Relaxed surfaces of LaAgIrSn2 (P4/nmm)

Miller indices refer to the conventional cell with roughly a = 4.5 Å, c = 11.3 Å. A slab's termination, or an adsorbate's site, needn't be the most stable one. Unless it was free, the lattice is the bulk crystal's, which may come from another functional.

A (001) slab (4 Ag, 4 Ir, 4 La and 8 Sn atoms), relaxed in RPBE:
20
Lattice="6.5787 0 0 0 6.5787 0 0 0 26.8876" pbc="T T F"
Ag 3.289 1.645 8.262
Ag 3.289 4.934 8.262
Sn 1.294 0 9.42
Sn 5.285 3.289 9.42
La 4.794 0 10.842
La 1.785 3.289 10.842
Ir 1.719 0 12.052
Ir 4.859 3.289 12.052
Sn 0 1.645 13.369
Sn 0 4.934 13.369
Sn 3.289 1.645 13.519
Sn 3.289 4.934 13.519
Ir 5.009 0 14.836
Ir 1.57 3.289 14.836
La 1.505 0 16.045
La 5.074 3.289 16.045
Sn 4.583 0 17.467
Sn 1.995 3.289 17.467
Ag 0 1.645 18.626
Ag 0 4.934 18.626

A (001) slab with C added as an adsorbate (4 Ag, 1 C, 4 Ir, 4 La and 8 Sn atoms), relaxed in RPBE with the first 14 atoms held:
21
Lattice="6.5787 0 0 0 6.5787 0 0 0 26.8876" pbc="T T F"
Ag 3.289 1.645 7.012
Ag 3.289 4.934 7.012
Sn 1.294 0 8.17
Sn 5.285 3.289 8.17
La 4.794 0 9.592
La 1.785 3.289 9.592
Ir 1.719 0 10.802
Ir 4.859 3.289 10.802
Sn 0 1.645 12.119
Sn 0 4.934 12.119
Sn 3.289 1.645 12.269
Sn 3.289 4.934 12.269
Ir 5.009 0 13.586
Ir 1.57 3.289 13.586
La 4.922 3.404 14.887
La 1.641 6.461 14.879
C 3.283 4.921 16.01
Sn 4.683 0.039 16.256
Sn 1.842 3.258 16.263
Ag 0.028 5.002 17.525
Ag 0.062 1.55 17.6

A (001) slab with C added as an adsorbate (4 Ag, 1 C, 4 Ir, 4 La and 8 Sn atoms), relaxed in RPBE with the first 14 atoms held:
21
Lattice="6.5787 0 0 0 6.5787 0 0 0 26.8876" pbc="T T F"
Ag 3.289 1.645 7.012
Ag 3.289 4.934 7.012
Sn 1.294 0 8.17
Sn 5.285 3.289 8.17
La 4.794 0 9.592
La 1.785 3.289 9.592
Ir 1.719 0 10.802
Ir 4.859 3.289 10.802
Sn 0 1.645 12.119
Sn 0 4.934 12.119
Sn 3.289 1.645 12.269
Sn 3.289 4.934 12.269
Ir 5.009 0 13.586
Ir 1.57 3.289 13.586
La 1.402 0 14.843
La 5.318 3.289 14.835
Sn 4.323 0 16.223
Sn 2.337 3.289 16.163
C 6.367 0 16.72
Ag 0.358 1.888 17.554
Ag 0.358 4.691 17.554

A (001) slab with CH3 added as an adsorbate (4 Ag, 1 C, 3 H, 4 Ir, 4 La and 8 Sn atoms), relaxed in RPBE with the first 14 atoms held:
24
Lattice="6.5787 0 0 0 6.5787 0 0 0 26.8876" pbc="T T F"
Ag 3.289 1.645 7.012
Ag 3.289 4.934 7.012
Sn 1.294 0 8.17
Sn 5.285 3.289 8.17
La 4.794 0 9.592
La 1.785 3.289 9.592
Ir 1.719 0 10.802
Ir 4.859 3.289 10.802
Sn 0 1.645 12.119
Sn 0 4.934 12.119
Sn 3.289 1.645 12.269
Sn 3.289 4.934 12.269
Ir 5.009 0 13.586
Ir 1.57 3.289 13.586
La 5.16 3.289 14.74
La 1.546 -0.001 14.782
Sn 2.217 3.289 16.162
Sn 4.839 0 16.266
Ag 0.147 1.802 17.334
Ag 0.148 4.778 17.334
H 2.401 0.006 17.787
C 3.467 0.003 18.059
H 3.685 0.904 18.643
H 3.684 5.673 18.632

A (001) slab with CH3 added as an adsorbate (4 Ag, 1 C, 3 H, 4 Ir, 4 La and 8 Sn atoms), relaxed in RPBE with the first 14 atoms held:
24
Lattice="6.5787 0 0 0 6.5787 0 0 0 26.8876" pbc="T T F"
Ag 3.289 1.645 7.012
Ag 3.289 4.934 7.012
Sn 1.294 0 8.17
Sn 5.285 3.289 8.17
La 4.794 0 9.592
La 1.785 3.289 9.592
Ir 1.719 0 10.802
Ir 4.859 3.289 10.802
Sn 0 1.645 12.119
Sn 0 4.934 12.119
Sn 3.289 1.645 12.269
Sn 3.289 4.934 12.269
Ir 5.009 0 13.586
Ir 1.57 3.289 13.586
La 5.171 3.289 14.742
La 1.53 0 14.761
Sn 2.233 3.289 16.154
Sn 4.829 0 16.285
Ag 0.181 1.785 17.319
Ag 0.181 4.793 17.319
C 3.637 0 18.218
H 3.022 0.903 18.277
H 3.022 5.676 18.277
H 4.381 0 19.023
